Relaxed point defects in ScNi4Ge2 (P42/mnm)

Each is one defect in a periodic cell, named by the atoms that it adds and removes. Nearby atoms may have rearranged, and its site needn't be the most stable one. Unless it was free, the lattice is the bulk crystal's, which may come from another functional.

One interstitial Cl atom (ClGe24Ni48Sc12), relaxed in r2SCAN with the lattice free:
85
Lattice="-7.0623 -7.0623 0 -7.1134 7.1134 0 0 0 -11.2087" pbc="T T T"
Ni -4.187 -1.087 -11.185
Ni -8.215 2.941 -11.185
Ge -8.604 -5.469 -9.354
Ni -6.421 -4.588 -9.354
Sc -10.623 -3.495 -9.354
Sc -3.495 -3.481 -9.354
Ni -7.765 -2.495 -9.354
Ge -5.503 -1.811 -9.354
Ge -12.596 -1.476 -9.354
Ni -9.623 -0.637 -9.354
Ni -2.409 -0.596 -9.354
Cl -6.654 0.474 -9.354
Ni -11.716 0.706 -9.354
Ni -4.489 0.744 -9.354
Ge -8.939 1.625 -9.354
Ni -6.383 2.639 -9.354
Ni -7.723 4.718 -9.354
Sc -7.067 -7.053 -7.496
Ge -5.078 -5.064 -7.481
Ni -8.18 -4.145 -7.456
Ge -9.109 -1.981 -7.481
Ge -1.993 -1.979 -7.487
Ni -11.272 -1.053 -7.456
Ni -4.187 -1.087 -7.523
Ni -2.905 1.1 -7.473
Ni -8.215 2.941 -7.523
Ni -6.027 4.223 -7.473
Ni -6.019 -2.904 -7.417
Ni -10.031 1.108 -7.417
Ge -5.013 2.115 -7.402
Sc -7.172 -0.044 -7.067
Ni -6.464 -4.632 -5.615
Sc -3.545 -3.531 -5.609
Ni -7.71 -2.404 -5.601
Ge -5.478 -1.563 -5.58
Ni -9.532 -0.582 -5.601
Ni -2.47 -0.628 -5.625
Ni -4.671 0.641 -5.62
Ni -11.759 0.663 -5.615
Ge -1.571 1.545 -5.604
Ge -8.69 1.649 -5.58
Ni -6.487 2.457 -5.62
Ni -7.756 4.658 -5.625
Ge -5.583 5.556 -5.604
Sc -10.583 -3.455 -5.539
Ge -5.102 -5.088 -3.75
Ni -8.189 -4.143 -3.75
Ni -5.99 -2.925 -3.75
Ge -1.992 -1.977 -3.75
Ge -9.065 -1.937 -3.75
Ni -11.271 -1.062 -3.75
Ni -4.145 -1.086 -3.75
Sc -7.082 0.045 -3.75
Sc -0.017 -0.002 -3.75
Ni -10.053 1.137 -3.75
Ni -2.938 1.1 -3.75
Ge -5.102 2.025 -3.75
Ni -8.214 2.982 -3.75
Ni -6.027 4.19 -3.75
Sc -10.583 -3.455 -1.96
Ni -6.464 -4.632 -1.885
Sc -3.545 -3.531 -1.891
Ni -7.71 -2.404 -1.899
Ge -5.478 -1.563 -1.92
Ni -9.532 -0.582 -1.899
Ni -2.47 -0.628 -1.875
Ni -4.671 0.641 -1.88
Ni -11.759 0.663 -1.885
Ge -1.571 1.545 -1.896
Ge -8.69 1.649 -1.92
Ni -6.487 2.457 -1.88
Ni -7.756 4.658 -1.875
Ge -5.583 5.556 -1.896
Sc -7.172 -0.044 -0.433
Ni -6.019 -2.904 -0.083
Ni -10.031 1.108 -0.083
Ge -5.013 2.115 -0.098
Sc -7.067 -7.053 -0.004
Ge -5.078 -5.064 -0.019
Ni -8.18 -4.145 -0.044
Ge -9.109 -1.981 -0.019
Ge -1.993 -1.979 -0.012
Ni -11.272 -1.053 -0.044
Ni -2.905 1.1 -0.027
Ni -6.027 4.223 -0.027
